Relaxed crystal structures

NaI3O8 (P-4), relaxed in r2SCAN:
{"group": "P-4", "cell": {"a": 8.15, "c": 5.766}, "sites": [["Na", "1a", 0, 0, 0], ["Na", "1c", 0.5, 0.5, 0], ["I", "2g", 0, 0.5, 0.1059], ["I", "4h", 0.23, 0.2482, 0.613], ["O", "4h", 0.0133, 0.2257, 0.6583], ["O", "4h", 0.0891, 0.7343, 0.1412], ["O", "4h", 0.1675, 0.4472, 0.3017], ["O", "4h", 0.2682, 0.4272, 0.7873]]}

Li4(OH)3Br (P21/m), relaxed in r2SCAN:
{"group": "P2_1/m", "cell": {"a": 5.385, "b": 7.536, "c": 6.489, "beta": 93.14}, "sites": [["Li", "2e", 0.0732, 0.25, 0.4226], ["Li", "2e", 0.4007, 0.25, 0.19], ["Li", "4f", 0.3503, 0.5216, 0.6339], ["O", "2e", 0.7543, 0.25, 0.2669], ["O", "4f", 0.2896, 0.0552, 0.3539], ["H", "2e", 0.8351, 0.25, 0.1378], ["H", "4f", 0.1948, 0.5301, 0.272], ["Br", "2e", 0.1704, 0.25, 0.8339]]}

Na2H4Te2O7 (P-1), relaxed in r2SCAN:
{"group": "P-1", "cell": {"a": 5.6, "b": 6.142, "c": 11.624, "alpha": 93.19, "beta": 92.28, "gamma": 102.51}, "sites": [["Na", "2i", 0.1022, 0.2777, 0.0498], ["Na", "2i", 0.395, 0.7184, 0.4332], ["H", "2i", 0.0896, 0.3932, 0.8089], ["H", "2i", 0.226, 0.4679, 0.6392], ["H", "2i", 0.3025, 0.5856, 0.8629], ["H", "2i", 0.4483, 0.6578, 0.687], ["Te", "2i", 0.0455, 0.9884, 0.637], ["Te", "2i", 0.4552, 0.9343, 0.1375], ["O", "2i", 0.0338, 0.7405, 0.3232], ["O", "2i", 0.1497, 0.484, 0.8814], ["O", "2i", 0.2293, 0.0513, 0.5025], ["O", "2i", 0.2656, 0.9977, 0.9489], ["O", "2i", 0.3686, 0.5762, 0.6153], ["O", "2i", 0.3804, 0.1053, 0.7181], ["O", "2i", 0.4176, 0.2218, 0.1773]]}

Ba8Sb4H2O (I4/mmm), relaxed in r2SCAN:
{"group": "I4/mmm", "cell": {"a": 5.214, "c": 37.992}, "sites": [["Ba", "4c", 0, 0.5, 0], ["Ba", "4d", 0, 0.5, 0.25], ["Ba", "4e", 0, 0, 0.0846], ["Ba", "4e", 0, 0, 0.3407], ["Sb", "4e", 0, 0, 0.18], ["Sb", "4e", 0, 0, 0.4331], ["O", "2a", 0, 0, 0], ["H", "4e", 0, 0, 0.2712]]}
